Relaxed structures from a DFT study of the 1/2⟨110⟩ edge dislocation in Cu (Fm-3m)

They can include metastable forms and reference structures, such as a clean host or a free molecule. Learned potentials proposed many of the starting structures, and made any amorphous part.

A clean dipole's atoms and cell (Cu372), relaxed in PBEsol:
372
Lattice="39.2951 0 0 0.0685 24.6661 2.1821 0 0 4.3642" pbc="T T T"
Cu 4.951 1.214 0.646
Cu 12.866 1.243 0.638
Cu 7.579 1.257 0.636
Cu 10.223 1.262 0.634
Cu 1.809 7.224 0.649
Cu 18.614 7.171 0.64
Cu 23.347 0.85 0.715
Cu 25.956 0.785 0.722
Cu 28.568 0.759 0.723
Cu 31.181 0.766 0.724
Cu 33.788 0.809 0.721
Cu 36.395 0.892 0.708
Cu 20.735 0.953 0.697
Cu 39.008 1.004 0.688
Cu 2.332 1.123 0.666
Cu 18.115 1.075 0.674
Cu 15.493 1.182 0.651
Cu 16.197 7.309 0.721
Cu 4.217 7.351 0.746
Cu 6.603 7.381 0.884
Cu 13.809 7.371 0.856
Cu 9.002 7.349 0.974
Cu 11.415 7.349 0.963
Cu 0.951 3.085 1.344
Cu 3.58 3.201 1.311
Cu 14.231 3.246 1.283
Cu 16.874 3.158 1.32
Cu 6.226 3.267 1.276
Cu 8.892 3.274 1.255
Cu 11.567 3.269 1.258
Cu 24.898 9.002 1.347
Cu 27.381 8.972 1.332
Cu 29.867 8.966 1.329
Cu 32.354 8.979 1.338
Cu 24.998 15.216 1.348
Cu 24.701 2.846 1.388
Cu 27.287 2.804 1.391
Cu 29.87 2.795 1.392
Cu 32.454 2.818 1.392
Cu 22.108 2.924 1.375
Cu 35.04 2.876 1.386
Cu 19.5 3.034 1.353
Cu 37.635 2.969 1.369
Cu 34.837 9.024 1.353
Cu 22.423 9.07 1.367
Cu 37.308 9.112 1.372
Cu 0.466 9.236 1.403
Cu 19.965 9.182 1.395
Cu 17.524 9.32 1.44
Cu 34.741 15.234 1.397
Cu 22.559 15.288 1.423
Cu 2.904 9.371 1.454
Cu 15.086 9.427 1.508
Cu 5.343 9.454 1.527
Cu 37.178 15.348 1.461
Cu 20.121 15.423 1.478
Cu 0.327 15.484 1.503
Cu 17.671 15.55 1.512
Cu 2.788 15.594 1.527
Cu 15.203 15.637 1.535
Cu 5.265 15.663 1.544
Cu 10.214 9.449 1.615
Cu 7.781 9.461 1.594
Cu 12.647 9.454 1.581
Cu 7.75 15.693 1.557
Cu 10.237 15.697 1.562
Cu 12.722 15.681 1.553
Cu 10.232 5.277 1.832
Cu 15.628 5.228 1.939
Cu 4.845 5.262 1.92
Cu 7.554 5.285 1.85
Cu 12.916 5.275 1.861
Cu 28.657 17.32 1.909
Cu 31.067 17.302 1.943
Cu 20.9 5.002 2.046
Cu 38.845 5.048 2.038
Cu 18.293 5.116 2.007
Cu 2.167 5.165 1.995
Cu 26.252 17.299 1.978
Cu 28.591 4.841 2.079
Cu 31.144 4.847 2.08
Cu 23.475 4.915 2.067
Cu 26.037 4.863 2.076
Cu 33.701 4.882 2.077
Cu 36.265 4.95 2.064
Cu 28.636 11.043 2.057
Cu 31.102 11.044 2.064
Cu 23.705 11.102 2.104
Cu 26.17 11.057 2.074
Cu 33.569 11.067 2.089
Cu 36.032 11.136 2.118
Cu 21.248 11.197 2.136
Cu 38.485 11.251 2.147
Cu 23.866 17.312 2.114
Cu 33.458 17.28 2.065
Cu 18.801 11.33 2.169
Cu 1.636 11.386 2.182
Cu 4.085 11.492 2.222
Cu 16.353 11.454 2.209
Cu 21.466 17.431 2.224
Cu 35.849 17.361 2.194
Cu 24.67 23.449 2.246
Cu 22.048 23.538 2.226
Cu 35.211 23.483 2.236
Cu 37.83 23.59 2.214
Cu 1.152 23.709 2.193
Cu 19.427 23.658 2.202
Cu 3.762 23.812 2.175
Cu 16.811 23.773 2.182
Cu 6.368 23.878 2.167
Cu 8.977 23.904 2.167
Cu 11.591 23.897 2.167
Cu 14.201 23.855 2.17
Cu 6.541 11.537 2.268
Cu 8.994 11.54 2.299
Cu 11.445 11.536 2.294
Cu 13.899 11.519 2.256
Cu 38.276 17.496 2.262
Cu 1.455 17.613 2.28
Cu 19.021 17.564 2.269
Cu 3.958 17.698 2.281
Cu 6.474 17.747 2.282
Cu 14.026 17.729 2.282
Cu 16.534 17.666 2.279
Cu 8.992 17.766 2.285
Cu 11.51 17.76 2.285
Cu 27.304 23.409 2.254
Cu 29.951 23.401 2.255
Cu 32.589 23.419 2.251
Cu 16.804 1.133 2.844
Cu 3.641 1.174 2.837
Cu 6.263 1.242 2.822
Cu 14.181 1.218 2.825
Cu 8.9 1.262 2.817
Cu 11.546 1.256 2.817
Cu 24.833 6.937 2.79
Cu 27.349 6.904 2.787
Cu 29.867 6.897 2.787
Cu 32.385 6.914 2.79
Cu 22.326 7.003 2.793
Cu 34.901 6.961 2.791
Cu 37.405 7.043 2.792
Cu 19.842 7.107 2.804
Cu 0.587 7.158 2.808
Cu 24.964 13.146 2.819
Cu 27.419 13.128 2.78
Cu 29.869 13.124 2.772
Cu 32.322 13.125 2.801
Cu 34.778 13.166 2.847
Cu 24.652 0.812 2.902
Cu 27.262 0.768 2.905
Cu 29.875 0.759 2.905
Cu 32.485 0.782 2.906
Cu 35.091 0.845 2.898
Cu 22.042 0.898 2.889
Cu 37.7 0.946 2.881
Cu 19.425 1.013 2.868
Cu 1.022 1.065 2.86
Cu 17.4 7.242 2.853
Cu 3.018 7.293 2.871
Cu 22.51 13.216 2.866
Cu 20.063 13.342 2.905
Cu 37.228 13.268 2.888
Cu 0.379 13.402 2.923
Cu 17.615 13.474 2.938
Cu 5.41 7.382 2.997
Cu 15.002 7.356 2.967
Cu 2.831 13.521 2.953
Cu 5.293 13.593 2.981
Cu 7.76 13.619 3.007
Cu 10.227 13.62 3.015
Cu 12.693 13.608 3
Cu 15.157 13.566 2.969
Cu 39.303 19.607 3.036
Cu 2.59 19.707 3.01
Cu 17.955 19.668 3.024
Cu 5.155 19.778 2.996
Cu 7.712 19.815 2.992
Cu 10.265 19.823 2.993
Cu 12.819 19.803 2.995
Cu 15.38 19.752 3.003
Cu 7.8 7.364 3.123
Cu 12.615 7.363 3.101
Cu 23.219 19.441 3.127
Cu 36.684 19.49 3.082
Cu 20.558 19.556 3.061
Cu 10.209 7.344 3.164
Cu 25.93 19.389 3.207
Cu 28.616 19.386 3.239
Cu 31.293 19.379 3.224
Cu 34 19.397 3.158
Cu 7.557 3.275 3.445
Cu 10.23 3.271 3.436
Cu 20.807 2.976 3.548
Cu 38.938 3.025 3.54
Cu 2.263 3.146 3.511
Cu 18.189 3.097 3.52
Cu 4.9 3.244 3.475
Cu 15.555 3.21 3.484
Cu 12.901 3.263 3.45
Cu 23.659 9.031 3.538
Cu 26.139 8.984 3.52
Cu 28.624 8.967 3.51
Cu 31.111 8.969 3.514
Cu 33.596 8.997 3.528
Cu 36.074 9.063 3.544
Cu 26.218 15.209 3.494
Cu 28.651 15.214 3.457
Cu 31.083 15.204 3.475
Cu 33.521 15.206 3.54
Cu 25.995 2.82 3.572
Cu 28.579 2.795 3.574
Cu 31.162 2.802 3.575
Cu 33.746 2.842 3.572
Cu 23.406 2.88 3.565
Cu 36.336 2.918 3.561
Cu 21.192 9.121 3.562
Cu 18.743 9.25 3.597
Cu 38.537 9.17 3.567
Cu 1.686 9.305 3.607
Cu 23.778 15.241 3.569
Cu 35.96 15.284 3.614
Cu 21.341 15.352 3.635
Cu 4.123 9.423 3.67
Cu 13.866 9.449 3.729
Cu 16.306 9.383 3.653
Cu 6.563 9.464 3.746
Cu 38.398 15.418 3.667
Cu 1.555 15.543 3.699
Cu 18.899 15.49 3.679
Cu 4.025 15.634 3.718
Cu 16.439 15.599 3.706
Cu 6.507 15.682 3.733
Cu 8.993 15.697 3.743
Cu 11.48 15.692 3.741
Cu 13.964 15.664 3.726
Cu 21.977 21.513 3.749
Cu 19.352 21.637 3.717
Cu 37.901 21.569 3.73
Cu 1.218 21.687 3.705
Cu 16.745 21.746 3.695
Cu 3.814 21.782 3.687
Cu 6.401 21.843 3.68
Cu 14.153 21.822 3.683
Cu 8.984 21.868 3.68
Cu 11.567 21.861 3.68
Cu 8.998 9.453 3.794
Cu 11.43 9.451 3.787
Cu 24.619 21.421 3.786
Cu 27.282 21.394 3.813
Cu 29.956 21.39 3.817
Cu 32.624 21.394 3.798
Cu 35.271 21.455 3.764
Cu 8.896 5.281 4.018
Cu 11.57 5.277 4.022
Cu 3.497 5.22 4.144
Cu 6.203 5.282 4.062
Cu 14.272 5.262 4.078
Cu 27.452 17.313 4.114
Cu 29.864 17.316 4.095
Cu 22.19 4.955 4.241
Cu 37.552 4.996 4.235
Cu 0.852 5.105 4.202
Cu 19.602 5.056 4.212
Cu 16.969 5.176 4.16
Cu 27.403 11.048 4.245
Cu 29.869 11.042 4.239
Cu 25.059 17.292 4.225
Cu 32.265 17.284 4.179
Cu 27.315 4.848 4.26
Cu 29.868 4.84 4.262
Cu 24.757 4.885 4.255
Cu 32.422 4.86 4.261
Cu 34.981 4.912 4.254
Cu 22.476 11.143 4.302
Cu 24.937 11.074 4.271
Cu 32.336 11.051 4.257
Cu 34.802 11.095 4.286
Cu 37.26 11.189 4.314
Cu 0.413 11.319 4.346
Cu 20.024 11.261 4.334
Cu 34.651 17.306 4.317
Cu 7.671 23.895 4.348
Cu 10.284 23.904 4.349
Cu 12.896 23.881 4.35
Cu 2.859 11.446 4.383
Cu 17.578 11.397 4.37
Cu 5.313 11.522 4.428
Cu 15.126 11.495 4.414
Cu 22.67 17.363 4.359
Cu 37.056 17.429 4.419
Cu 20.25 17.501 4.435
Cu 25.985 23.423 4.433
Cu 28.627 23.402 4.437
Cu 31.272 23.405 4.436
Cu 33.901 23.444 4.427
Cu 23.359 23.487 4.419
Cu 36.52 23.533 4.408
Cu 20.737 23.597 4.396
Cu 18.118 23.718 4.373
Cu 39.139 23.65 4.385
Cu 2.458 23.764 4.365
Cu 5.065 23.85 4.352
Cu 15.505 23.819 4.356
Cu 7.768 11.541 4.47
Cu 10.22 11.537 4.484
Cu 12.671 11.531 4.46
Cu 0.214 17.558 4.457
Cu 17.781 17.62 4.458
Cu 2.705 17.659 4.463
Cu 5.215 17.727 4.463
Cu 12.768 17.748 4.466
Cu 15.281 17.702 4.463
Cu 7.733 17.76 4.466
Cu 10.251 17.765 4.468
Cu 26.091 6.917 4.97
Cu 28.608 6.898 4.969
Cu 31.126 6.902 4.97
Cu 33.644 6.933 4.973
Cu 23.578 6.965 4.973
Cu 36.155 6.998 4.974
Cu 21.08 7.051 4.978
Cu 38.648 7.097 4.979
Cu 26.192 13.133 4.979
Cu 28.644 13.126 4.953
Cu 31.095 13.122 4.965
Cu 33.55 13.138 5.006
Cu 23.737 13.173 5.025
Cu 36.004 13.21 5.051
Cu 21.286 13.275 5.069
Cu 38.451 13.335 5.089
Cu 18.84 13.411 5.104
Cu 1.603 13.466 5.121
Cu 16.387 13.526 5.136
Cu 4.061 13.563 5.149
Cu 6.526 13.611 5.177
Cu 8.994 13.621 5.196
Cu 11.46 13.616 5.192
Cu 13.925 13.592 5.167
Cu 38 19.549 5.238
Cu 19.251 19.615 5.222
Cu 1.302 19.66 5.204
Cu 3.874 19.746 5.184
Cu 16.665 19.714 5.194
Cu 6.434 19.8 5.175
Cu 8.989 19.822 5.174
Cu 11.542 19.816 5.176
Cu 14.099 19.782 5.18
Cu 35.35 19.436 5.298
Cu 21.88 19.495 5.272
Cu 24.573 19.405 5.352
Cu 27.277 19.386 5.412
Cu 29.952 19.383 5.42
Cu 32.643 19.38 5.379
Cu 29.867 15.211 5.641
Cu 27.435 15.212 5.651
Cu 32.301 15.199 5.685
Cu 23.296 21.46 5.95
Cu 36.588 21.509 5.928
Cu 20.662 21.575 5.914
Cu 39.209 21.63 5.898
Cu 2.518 21.738 5.877
Cu 18.046 21.695 5.887
Cu 5.108 21.817 5.864
Cu 12.86 21.846 5.863
Cu 15.448 21.788 5.87
Cu 7.692 21.859 5.861
Cu 10.275 21.869 5.862
Cu 25.948 21.401 5.984
Cu 28.619 21.392 6
Cu 31.292 21.388 5.993
Cu 33.95 21.415 5.964

A clean dipole's atoms and cell (Cu372), relaxed in PBEsol:
372
Lattice="39.2928 0 0 0.0652 24.6673 2.1821 0 0 4.3642" pbc="T T T"
Cu 5.088 1.184 0.643
Cu 7.712 1.24 0.63
Cu 12.998 1.242 0.628
Cu 15.629 1.194 0.639
Cu 10.353 1.254 0.627
Cu 18.801 7.2 0.647
Cu 31.319 0.749 0.717
Cu 26.095 0.788 0.714
Cu 28.706 0.751 0.716
Cu 33.927 0.781 0.716
Cu 23.486 0.864 0.704
Cu 36.533 0.854 0.706
Cu 20.871 0.976 0.684
Cu 39.144 0.961 0.687
Cu 2.469 1.081 0.665
Cu 18.25 1.098 0.66
Cu 4.415 7.312 0.705
Cu 16.395 7.33 0.746
Cu 6.803 7.375 0.839
Cu 14.009 7.36 0.884
Cu 9.196 7.347 0.951
Cu 11.608 7.336 0.968
Cu 11.689 3.262 1.247
Cu 1.089 3.041 1.345
Cu 19.637 3.059 1.338
Cu 3.713 3.162 1.313
Cu 6.353 3.247 1.277
Cu 14.357 3.249 1.267
Cu 17.006 3.179 1.303
Cu 9.015 3.266 1.251
Cu 25.072 9.006 1.345
Cu 27.553 8.967 1.329
Cu 30.039 8.954 1.322
Cu 32.525 8.961 1.328
Cu 35.01 8.997 1.342
Cu 27.432 2.8 1.385
Cu 30.016 2.782 1.386
Cu 32.599 2.796 1.386
Cu 35.184 2.845 1.382
Cu 22.249 2.941 1.363
Cu 24.845 2.853 1.379
Cu 37.776 2.929 1.368
Cu 22.601 9.087 1.367
Cu 37.485 9.073 1.359
Cu 0.649 9.189 1.385
Cu 20.148 9.209 1.398
Cu 3.091 9.326 1.43
Cu 17.71 9.347 1.448
Cu 25.182 15.216 1.364
Cu 34.925 15.205 1.369
Cu 22.743 15.312 1.434
Cu 37.363 15.301 1.439
Cu 5.528 9.431 1.497
Cu 15.271 9.433 1.521
Cu 0.51 15.438 1.487
Cu 20.304 15.452 1.483
Cu 2.965 15.558 1.514
Cu 5.438 15.639 1.531
Cu 15.377 15.645 1.532
Cu 17.849 15.569 1.512
Cu 7.922 15.679 1.546
Cu 12.894 15.68 1.548
Cu 10.401 9.442 1.607
Cu 12.833 9.444 1.588
Cu 7.968 9.454 1.571
Cu 10.408 15.689 1.554
Cu 10.355 5.27 1.825
Cu 13.032 5.269 1.84
Cu 4.959 5.231 1.936
Cu 15.741 5.24 1.908
Cu 7.669 5.276 1.857
Cu 28.848 17.306 1.913
Cu 31.26 17.299 1.917
Cu 21.043 5.021 2.031
Cu 38.989 5.008 2.039
Cu 2.299 5.122 2.002
Cu 18.424 5.14 1.985
Cu 26.45 17.282 2.007
Cu 33.656 17.268 2.02
Cu 28.745 4.832 2.072
Cu 31.298 4.831 2.073
Cu 23.625 4.926 2.056
Cu 26.189 4.863 2.068
Cu 33.852 4.857 2.071
Cu 36.414 4.917 2.062
Cu 28.813 11.034 2.054
Cu 31.279 11.031 2.054
Cu 33.746 11.046 2.075
Cu 23.884 11.113 2.107
Cu 26.347 11.054 2.076
Cu 36.21 11.101 2.103
Cu 21.43 11.222 2.138
Cu 38.666 11.206 2.131
Cu 24.064 17.327 2.145
Cu 1.82 11.339 2.164
Cu 18.984 11.359 2.172
Cu 4.267 11.459 2.202
Cu 6.722 11.521 2.248
Cu 16.534 11.469 2.213
Cu 36.043 17.317 2.157
Cu 38.458 17.45 2.243
Cu 21.653 17.461 2.235
Cu 27.431 23.405 2.246
Cu 30.075 23.39 2.249
Cu 32.717 23.399 2.247
Cu 35.343 23.449 2.235
Cu 24.802 23.459 2.235
Cu 37.962 23.548 2.214
Cu 22.18 23.56 2.213
Cu 1.287 23.668 2.191
Cu 19.56 23.683 2.189
Cu 3.899 23.778 2.172
Cu 16.946 23.791 2.17
Cu 6.505 23.855 2.16
Cu 9.113 23.892 2.159
Cu 11.726 23.894 2.159
Cu 14.337 23.863 2.16
Cu 9.176 11.532 2.285
Cu 11.627 11.528 2.291
Cu 14.079 11.519 2.26
Cu 1.627 17.574 2.27
Cu 19.195 17.587 2.267
Cu 4.124 17.669 2.274
Cu 6.637 17.728 2.274
Cu 14.189 17.733 2.275
Cu 16.7 17.678 2.273
Cu 9.155 17.755 2.277
Cu 11.672 17.756 2.278
Cu 3.779 1.137 2.836
Cu 6.398 1.219 2.817
Cu 14.316 1.224 2.814
Cu 16.94 1.152 2.83
Cu 9.03 1.251 2.81
Cu 11.676 1.251 2.809
Cu 24.999 6.941 2.784
Cu 27.513 6.899 2.781
Cu 30.03 6.886 2.78
Cu 32.548 6.895 2.782
Cu 35.064 6.933 2.784
Cu 22.496 7.018 2.787
Cu 37.573 7.006 2.784
Cu 0.766 7.113 2.793
Cu 20.021 7.132 2.805
Cu 3.211 7.246 2.84
Cu 25.144 13.149 2.827
Cu 27.599 13.119 2.782
Cu 30.05 13.114 2.764
Cu 32.502 13.112 2.784
Cu 34.957 13.138 2.828
Cu 30.012 0.746 2.898
Cu 24.791 0.821 2.893
Cu 27.4 0.765 2.898
Cu 32.624 0.76 2.899
Cu 35.23 0.812 2.894
Cu 22.18 0.917 2.877
Cu 37.838 0.904 2.879
Cu 1.16 1.021 2.858
Cu 19.561 1.038 2.854
Cu 17.593 7.271 2.87
Cu 22.692 13.237 2.871
Cu 37.409 13.224 2.871
Cu 0.562 13.355 2.907
Cu 20.246 13.371 2.908
Cu 3.012 13.482 2.937
Cu 17.795 13.495 2.939
Cu 5.611 7.359 2.951
Cu 15.202 7.36 2.998
Cu 5.471 13.569 2.965
Cu 7.938 13.606 2.993
Cu 10.404 13.613 3.007
Cu 12.87 13.605 2.998
Cu 15.335 13.573 2.97
Cu 0.148 19.566 3.04
Cu 20.691 19.58 3.041
Cu 2.738 19.672 3.009
Cu 18.099 19.686 3.009
Cu 5.306 19.753 2.991
Cu 7.864 19.799 2.985
Cu 10.418 19.815 2.985
Cu 12.971 19.803 2.987
Cu 15.529 19.761 2.993
Cu 12.812 7.346 3.12
Cu 7.997 7.365 3.086
Cu 36.806 19.449 3.093
Cu 23.333 19.46 3.098
Cu 10.401 7.336 3.155
Cu 26.037 19.385 3.181
Cu 28.733 19.375 3.229
Cu 31.407 19.37 3.227
Cu 34.106 19.374 3.174
Cu 7.681 3.263 3.444
Cu 10.351 3.264 3.428
Cu 13.025 3.259 3.436
Cu 20.945 2.998 3.534
Cu 39.077 2.982 3.539
Cu 2.399 3.102 3.512
Cu 18.323 3.121 3.503
Cu 5.031 3.212 3.477
Cu 15.684 3.223 3.466
Cu 23.834 9.041 3.538
Cu 26.312 8.982 3.518
Cu 28.796 8.958 3.506
Cu 31.282 8.955 3.506
Cu 33.768 8.974 3.517
Cu 36.249 9.029 3.533
Cu 26.402 15.2 3.508
Cu 28.837 15.202 3.456
Cu 31.269 15.197 3.458
Cu 33.704 15.189 3.513
Cu 26.14 2.822 3.565
Cu 28.724 2.787 3.567
Cu 31.307 2.785 3.568
Cu 33.891 2.816 3.567
Cu 23.549 2.893 3.554
Cu 36.478 2.883 3.558
Cu 21.372 9.143 3.562
Cu 38.716 9.127 3.553
Cu 1.871 9.257 3.587
Cu 18.928 9.28 3.602
Cu 4.309 9.387 3.643
Cu 36.144 15.243 3.589
Cu 23.962 15.254 3.584
Cu 21.525 15.382 3.643
Cu 38.581 15.369 3.648
Cu 14.051 9.445 3.741
Cu 16.491 9.401 3.665
Cu 6.748 9.452 3.718
Cu 1.735 15.502 3.684
Cu 19.079 15.515 3.681
Cu 4.2 15.604 3.705
Cu 16.615 15.613 3.705
Cu 6.679 15.664 3.721
Cu 9.165 15.687 3.733
Cu 11.652 15.687 3.735
Cu 14.136 15.666 3.723
Cu 22.107 21.538 3.732
Cu 38.032 21.526 3.732
Cu 1.356 21.646 3.704
Cu 3.956 21.749 3.684
Cu 19.487 21.661 3.703
Cu 6.545 21.821 3.673
Cu 14.295 21.828 3.674
Cu 16.885 21.762 3.683
Cu 9.128 21.856 3.672
Cu 11.711 21.858 3.672
Cu 9.185 9.448 3.778
Cu 11.617 9.441 3.786
Cu 24.744 21.43 3.769
Cu 27.4 21.386 3.801
Cu 30.073 21.38 3.812
Cu 32.744 21.379 3.799
Cu 35.397 21.42 3.767
Cu 9.016 5.274 4.016
Cu 11.691 5.269 4.009
Cu 14.383 5.263 4.05
Cu 17.091 5.197 4.132
Cu 6.313 5.264 4.075
Cu 27.646 17.294 4.131
Cu 30.055 17.308 4.084
Cu 32.461 17.282 4.14
Cu 24.909 4.89 4.246
Cu 35.132 4.883 4.25
Cu 22.337 4.97 4.227
Cu 37.699 4.959 4.234
Cu 0.992 5.063 4.205
Cu 19.74 5.079 4.193
Cu 3.62 5.181 4.155
Cu 27.58 11.041 4.245
Cu 30.046 11.031 4.232
Cu 32.512 11.035 4.244
Cu 27.468 4.844 4.253
Cu 30.021 4.828 4.255
Cu 32.575 4.84 4.255
Cu 25.115 11.077 4.273
Cu 34.979 11.067 4.271
Cu 37.44 11.148 4.299
Cu 22.656 11.162 4.304
Cu 0.597 11.271 4.329
Cu 20.207 11.29 4.336
Cu 25.258 17.288 4.259
Cu 34.849 17.277 4.272
Cu 5.203 23.821 4.347
Cu 15.642 23.832 4.346
Cu 7.808 23.879 4.341
Cu 10.419 23.897 4.341
Cu 13.032 23.883 4.342
Cu 3.043 11.404 4.364
Cu 17.76 11.421 4.373
Cu 5.494 11.498 4.407
Cu 15.307 11.502 4.419
Cu 22.864 17.39 4.381
Cu 37.245 17.38 4.391
Cu 0.391 17.515 4.444
Cu 20.43 17.528 4.439
Cu 26.114 23.425 4.424
Cu 28.751 23.394 4.43
Cu 31.398 23.391 4.431
Cu 34.032 23.418 4.424
Cu 23.491 23.505 4.407
Cu 36.652 23.494 4.407
Cu 20.87 23.622 4.383
Cu 39.271 23.607 4.384
Cu 2.594 23.725 4.363
Cu 18.252 23.741 4.361
Cu 7.95 11.531 4.451
Cu 10.402 11.53 4.475
Cu 12.852 11.526 4.461
Cu 2.873 17.625 4.455
Cu 17.951 17.637 4.453
Cu 5.379 17.703 4.456
Cu 7.896 17.745 4.457
Cu 12.931 17.747 4.459
Cu 15.446 17.71 4.456
Cu 10.413 17.758 4.46
Cu 26.255 6.916 4.965
Cu 28.771 6.889 4.962
Cu 31.289 6.887 4.963
Cu 33.807 6.91 4.966
Cu 23.745 6.975 4.967
Cu 36.32 6.965 4.966
Cu 21.254 7.071 4.975
Cu 38.82 7.056 4.969
Cu 1.995 7.177 4.992
Cu 26.372 13.128 4.985
Cu 28.825 13.116 4.951
Cu 31.275 13.112 4.952
Cu 33.729 13.118 4.987
Cu 23.917 13.185 5.032
Cu 36.184 13.173 5.032
Cu 21.468 13.302 5.072
Cu 38.633 13.287 5.072
Cu 1.786 13.422 5.105
Cu 19.022 13.438 5.106
Cu 4.24 13.532 5.133
Cu 16.566 13.541 5.137
Cu 6.704 13.593 5.162
Cu 9.171 13.612 5.185
Cu 11.637 13.61 5.188
Cu 14.103 13.593 5.167
Cu 22.004 19.519 5.248
Cu 38.131 19.506 5.245
Cu 1.446 19.622 5.204
Cu 19.391 19.636 5.205
Cu 4.024 19.716 5.181
Cu 16.812 19.728 5.181
Cu 6.586 19.78 5.169
Cu 9.141 19.811 5.167
Cu 11.694 19.813 5.168
Cu 14.249 19.786 5.171
Cu 24.679 19.412 5.321
Cu 35.462 19.402 5.314
Cu 27.39 19.376 5.395
Cu 30.07 19.374 5.415
Cu 32.752 19.367 5.39
Cu 30.053 15.202 5.632
Cu 27.62 15.199 5.658
Cu 32.486 15.19 5.662
Cu 23.423 21.478 5.932
Cu 36.716 21.468 5.931
Cu 20.794 21.6 5.898
Cu 39.342 21.587 5.899
Cu 2.658 21.701 5.875
Cu 18.184 21.715 5.874
Cu 5.251 21.79 5.859
Cu 7.837 21.843 5.854
Cu 13.003 21.847 5.855
Cu 15.589 21.8 5.86
Cu 10.42 21.861 5.854
Cu 26.069 21.4 5.969
Cu 28.736 21.382 5.991
Cu 31.41 21.378 5.99
Cu 34.074 21.39 5.967
